Relaxed structures from a DFT study of one Pd atom on free-standing monolayer InSe with one Se vacancy in the upper face

They can include metastable forms and reference structures, such as a clean host or a free molecule. Learned potentials proposed many of the starting structures, and made any amorphous part.

A slab (In32PdSe31), relaxed in r2SCAN+rVV10:
64
Lattice="16.0297 0 0 -8.0149 13.8821 0 0 0 19" pbc="T T F"
Se 7.982 13.864 6.704
Se 1.972 3.464 6.809
Se 5.979 3.454 6.838
Se 9.984 3.453 6.838
Se 13.992 3.464 6.808
Se -0.033 6.928 6.819
Se 3.978 6.921 6.845
Se 7.982 6.922 6.838
Se 11.986 6.921 6.845
Se -2.033 10.392 6.819
Se 1.967 10.392 6.82
Se 5.969 10.387 6.808
Se 9.995 10.388 6.808
Se -4.03 13.86 6.809
Se -0.033 13.869 6.845
Se 3.964 13.86 6.808
In 1.945 1.124 8.037
In 14.018 1.125 8.036
In 7.982 11.58 8.036
In 5.968 1.139 8.111
In 9.995 1.138 8.111
In -0.033 4.613 8.09
In 3.969 4.601 8.111
In 7.982 4.61 8.115
In 11.995 4.601 8.11
In -2.032 8.083 8.102
In 1.966 8.083 8.102
In 5.982 8.089 8.111
In 9.981 8.089 8.11
In -4.038 11.549 8.09
In -0.033 11.546 8.102
In 3.972 11.55 8.091
In 1.827 1.056 10.826
In 14.135 1.058 10.826
In 7.983 11.715 10.826
In 5.95 1.139 10.898
In 10.013 1.139 10.898
In -0.033 4.605 10.877
In 3.96 4.585 10.898
In 7.982 4.609 10.902
In 12.004 4.586 10.898
In -2.032 8.083 10.888
In 1.966 8.082 10.888
In 5.991 8.104 10.898
In 9.972 8.105 10.898
In -0.033 11.546 10.888
In -4.044 11.553 10.877
In 3.979 11.553 10.877
Se 1.941 3.385 12.132
Se 14.022 3.386 12.133
Se 6.022 10.453 12.132
Se 9.942 10.453 12.133
Se -4.114 13.873 12.132
Se 4.048 13.873 12.132
Se 5.973 3.45 12.177
Se 9.99 3.45 12.176
Se -0.033 6.915 12.165
Se 3.977 6.922 12.152
Se 7.982 6.929 12.176
Se 11.987 6.922 12.152
Se -2.044 10.398 12.165
Se 1.978 10.398 12.164
Se -0.033 13.867 12.152
Pd 7.98 13.863 12.296

A slab (In32PdSe31), relaxed in r2SCAN+rVV10:
64
Lattice="16.0297 0 0 -8.0149 13.8821 0 0 0 19" pbc="T T F"
Se 7.981 13.673 6.614
Se 2.177 3.541 6.817
Se 13.786 3.541 6.817
Se -0.033 6.98 6.893
Se -3.976 13.823 6.908
Se 3.91 13.824 6.904
Pd -0.033 2.33 7.015
Se 5.992 3.475 7.03
Se 9.97 3.475 7.029
Se 4 6.923 7.038
Se 7.982 6.922 7.037
Se 11.963 6.925 7.035
Se -2.027 10.382 6.959
Se 1.961 10.382 6.959
Se 5.983 10.382 6.997
Se 9.979 10.384 6.998
Se -0.033 13.872 7.013
In 1.987 1.037 8.095
In 13.971 1.04 8.101
In -0.034 4.693 8.147
In -2.028 8.078 8.244
In 1.962 8.078 8.245
In -4.026 11.533 8.233
In -0.033 11.537 8.249
In 3.961 11.535 8.231
In 7.98 11.603 8.25
In 5.965 1.146 8.264
In 10 1.146 8.262
In 4.005 4.624 8.346
In 7.982 4.617 8.322
In 11.957 4.626 8.344
In 5.99 8.099 8.305
In 9.974 8.1 8.303
In 1.729 0.95 10.919
In 14.242 0.949 10.922
In -0.033 4.625 10.939
In -2.024 8.076 11.036
In 1.959 8.077 11.036
In -0.032 11.539 11.034
In -4.038 11.553 11.018
In 3.977 11.555 11.016
In 7.984 11.952 11.041
In 5.923 1.141 11.053
In 10.043 1.141 11.051
In 3.959 4.569 11.115
In 7.982 4.619 11.11
In 12.004 4.57 11.113
In 6.013 8.138 11.089
In 9.952 8.136 11.088
Se 1.881 3.302 12.194
Se 14.082 3.305 12.193
Se -0.032 6.89 12.312
Se 3.972 6.936 12.322
Se 11.993 6.936 12.322
Se -2.044 10.394 12.315
Se 1.982 10.396 12.313
Se 6.059 10.532 12.269
Se 9.908 10.53 12.269
Se -4.174 13.877 12.259
Se -0.032 13.868 12.283
Se 4.11 13.878 12.258
Se 5.974 3.432 12.377
Se 9.991 3.431 12.375
Se 7.982 6.943 12.386

A slab (In32PdSe31), relaxed in r2SCAN+rVV10:
64
Lattice="16.0297 0 0 -8.0149 13.8821 0 0 0 19" pbc="T T F"
Se 0.165 0.098 6.614
Se 11.842 0.133 6.816
Se 6.034 10.19 6.817
Se -2.002 3.548 6.905
Se -5.944 10.377 6.905
Se 1.953 10.384 6.894
Se 4.013 0.011 6.997
Se 8 0.023 7.037
Se 2.015 3.472 6.997
Se 6.011 3.472 7.037
Se 9.991 3.473 7.03
Se 4.019 6.919 7.037
Se 8.002 6.917 7.03
Se 12.015 6.938 7.013
Se 0.004 6.956 6.959
Se -1.99 10.41 6.959
Pd 5.984 12.71 7.014
In 14.103 1.225 8.096
In 3.934 11.527 8.146
In 8.112 11.603 8.097
In 0.007 4.648 8.232
In -1.993 8.105 8.249
In 2 8.107 8.245
In -3.987 11.566 8.232
In 0.005 11.563 8.245
In 1.958 1.132 8.252
In 5.987 1.157 8.304
In 9.989 1.177 8.346
In 3.995 4.608 8.304
In 8.007 4.624 8.322
In 12.021 4.613 8.263
In 6.013 8.064 8.346
In 10.005 8.107 8.263
In 14.309 1.043 10.92
In 3.993 11.561 10.938
In 8.057 11.875 10.921
In 1.647 0.952 11.042
In -0.004 4.627 11.018
In -1.995 8.104 11.035
In 2 8.111 11.037
In -4.011 11.567 11.018
In 0.008 11.56 11.037
In 5.942 1.158 11.088
In 10.06 1.165 11.115
In 3.973 4.569 11.088
In 8.005 4.623 11.111
In 12.047 4.579 11.052
In 6.037 8.132 11.115
In 9.988 8.146 11.052
Se 6.095 10.565 12.193
Se 4.181 13.88 12.193
Se 3.845 0.001 12.267
Se 1.922 3.331 12.267
Se 14.079 3.351 12.26
Se 0.003 6.933 12.314
Se 3.994 6.938 12.322
Se 12.018 6.94 12.283
Se -2.01 10.42 12.314
Se 2.031 10.429 12.312
Se 9.94 10.52 12.26
Se -0.011 13.874 12.322
Se 5.992 3.46 12.386
Se 10.038 3.478 12.376
Se 8.029 6.956 12.376

A slab (In32PdSe31), relaxed in r2SCAN+rVV10:
64
Lattice="16.0297 0 0 -8.0149 13.8821 0 0 0 19" pbc="T T F"
Se 16.028 0 6.409
Se 3.998 -0.001 7.223
Se 12.03 -0.001 7.224
Se -2 3.464 7.224
Se 1.997 3.464 7.224
Se 6.013 3.473 7.233
Se 10.014 3.473 7.233
Se -0.002 6.941 7.232
Se 8.013 6.937 7.233
Se -6.016 10.42 7.223
Se -2.005 10.412 7.232
Se 2.003 10.412 7.233
Se 6.013 10.42 7.224
Se 8.013 0.009 7.265
Se 4.013 6.937 7.265
Se 12.014 6.937 7.264
In 1.738 1.003 8.211
In 14.29 1.004 8.213
In 8.014 11.875 8.212
In 5.982 1.163 8.509
In 10.045 1.163 8.509
In -0.001 4.616 8.492
In 3.998 4.6 8.509
In 8.013 4.628 8.514
In 12.03 4.6 8.509
In -2 8.101 8.51
In 1.996 8.101 8.509
In 6.029 8.119 8.509
In 9.998 8.119 8.509
In -4.019 11.574 8.491
In -0.001 11.562 8.509
In 4.016 11.574 8.493
Pd 0 -0.001 10.04
In 6.002 1.174 11.293
In 10.025 1.174 11.293
In -0.002 4.619 11.275
In 4.017 4.613 11.293
In 8.014 4.628 11.304
In 12.01 4.612 11.293
In -1.998 8.103 11.295
In 1.994 8.103 11.294
In 6.028 8.096 11.293
In 9.998 8.097 11.293
In -4.019 11.574 11.274
In -0.003 11.56 11.295
In 4.013 11.573 11.275
In 1.873 1.085 11.383
In 14.155 1.081 11.383
In 8.011 11.717 11.384
Se 3.974 0.01 12.557
Se 8.013 0.005 12.555
Se 12.052 0.01 12.557
Se 1.995 3.44 12.558
Se 14.032 3.438 12.557
Se 6.013 3.473 12.591
Se 10.015 3.472 12.591
Se -0.002 6.928 12.572
Se 4.009 6.939 12.556
Se 8.013 6.938 12.591
Se 12.017 6.939 12.555
Se -2.019 10.42 12.572
Se 2.013 10.419 12.572
Se 6.032 10.433 12.558
Se 9.993 10.434 12.557

A slab (In32PdSe31), relaxed in r2SCAN+rVV10:
64
Lattice="16.0297 0 0 -8.0149 13.8821 0 0 0 19" pbc="T T F"
Se 15.863 0.1 6.612
Se 4.186 0.127 6.824
Se 10.001 10.19 6.823
Se 1.999 3.547 6.909
Se -1.958 10.385 6.899
Se 5.941 10.377 6.908
Se 8.025 0.024 7.039
Se 12.012 0.01 7
Se 6.034 3.475 7.034
Se 10.015 3.472 7.04
Se 14.011 3.472 6.999
Se 4.011 6.939 7.016
Se 8.022 6.918 7.034
Se 12.005 6.92 7.039
Se -0.008 6.955 6.961
Se 1.987 10.41 6.96
Pd -5.994 12.711 7.022
In 1.924 1.226 8.104
In 7.913 11.603 8.103
In 14.073 1.129 8.246
In -0.01 4.648 8.234
In -2.005 8.107 8.246
In -3.939 11.529 8.154
In -0.008 11.563 8.247
In 3.983 11.565 8.235
In 6.037 1.179 8.348
In 10.038 1.158 8.306
In 4.004 4.614 8.268
In 8.019 4.624 8.325
In 12.031 4.608 8.306
In 1.988 8.106 8.251
In 6.02 8.107 8.268
In 10.011 8.063 8.349
In 1.714 1.034 10.926
In -3.997 11.562 10.944
In 7.973 11.884 10.927
In 14.363 0.961 11.038
In 0.001 4.626 11.019
In -2.004 8.11 11.038
In 1.991 8.104 11.037
In -0.011 11.561 11.038
In 4.008 11.565 11.02
In 5.965 1.165 11.118
In 10.081 1.158 11.091
In 3.977 4.578 11.056
In 8.02 4.624 11.114
In 12.052 4.571 11.091
In 6.039 8.148 11.057
In 9.988 8.133 11.119
Se -6.098 10.564 12.198
Se -4.182 13.88 12.201
Se 12.178 0 12.271
Se 1.945 3.346 12.261
Se 14.103 3.333 12.272
Se -3.997 6.938 12.326
Se -0.006 6.932 12.316
Se 4.008 6.94 12.286
Se -2.033 10.428 12.314
Se 2.007 10.42 12.316
Se 6.088 10.523 12.262
Se 0.007 13.874 12.325
Se 5.988 3.477 12.38
Se 10.034 3.461 12.388
Se 7.996 6.956 12.38
